Relaxed point defects in BiSc2O2 (I4/mmm)

Each is one defect in a periodic cell, named by the atoms that it adds and removes. Nearby atoms may have rearranged, and its site needn't be the most stable one. Unless it was free, the lattice is the bulk crystal's, which may come from another functional.

One O vacancy (Bi12O23Sc24), relaxed in r2SCAN:
59
Lattice="-7.3168 7.3168 0 -1.8292 -9.1459 6.3966 1.8292 9.1459 6.3966" pbc="T T T"
Sc -1.815 -1.814 2.223
Sc -5.487 1.832 2.217
Sc -1.834 1.833 2.179
Sc -5.497 5.494 2.226
Sc -1.82 5.481 2.226
Sc -5.483 9.142 2.179
O -3.643 -1.813 3.198
O -5.487 0.002 3.202
O -1.785 0.044 3.198
O -7.318 1.828 3.198
O -3.662 1.83 3.195
O -1.795 3.624 3.198
O -5.487 3.659 3.198
O -7.316 5.484 3.201
O -3.658 5.488 3.198
O -0.001 5.491 3.201
O -1.83 7.316 3.198
O -5.522 7.351 3.198
O -5.531 10.931 3.198
Sc -3.644 0.014 4.173
Sc -3.651 3.649 4.17
Sc -7.314 3.659 4.179
Sc -0.004 3.663 4.217
Sc -7.312 7.312 4.217
Sc -3.665 7.326 4.17
Bi -1.894 -5.594 6.411
Bi -1.9 -1.918 6.399
Bi -5.387 -1.769 6.394
Bi -9.081 -1.723 6.411
Bi -5.399 1.9 6.394
Bi -1.723 1.894 6.383
Bi -5.548 5.387 6.399
Bi -1.769 5.588 6.399
Bi -5.594 9.081 6.383
Bi -1.918 9.076 6.394
Bi -1.93 12.744 6.394
Bi -5.417 12.893 6.399
Sc -3.659 -0.003 8.614
Sc -7.331 3.644 8.62
Sc -3.666 3.652 8.62
Sc -0.002 3.657 8.612
Sc -7.315 7.318 8.612
Sc -3.651 7.323 8.62
O -5.484 -0.001 9.592
O -1.828 0.001 9.595
O -3.659 1.827 9.599
O 0 1.829 9.595
O -5.503 3.643 9.595
O -1.831 3.66 9.595
O -7.319 5.487 9.591
O -3.658 5.488 9.595
O 0.002 5.488 9.591
O -5.486 7.315 9.595
Sc -1.832 -1.83 10.576
Sc -5.502 1.815 10.57
Sc -1.828 1.831 10.578
Sc -5.494 5.48 10.57
Sc -1.823 5.495 10.57
Sc -5.489 9.144 10.578
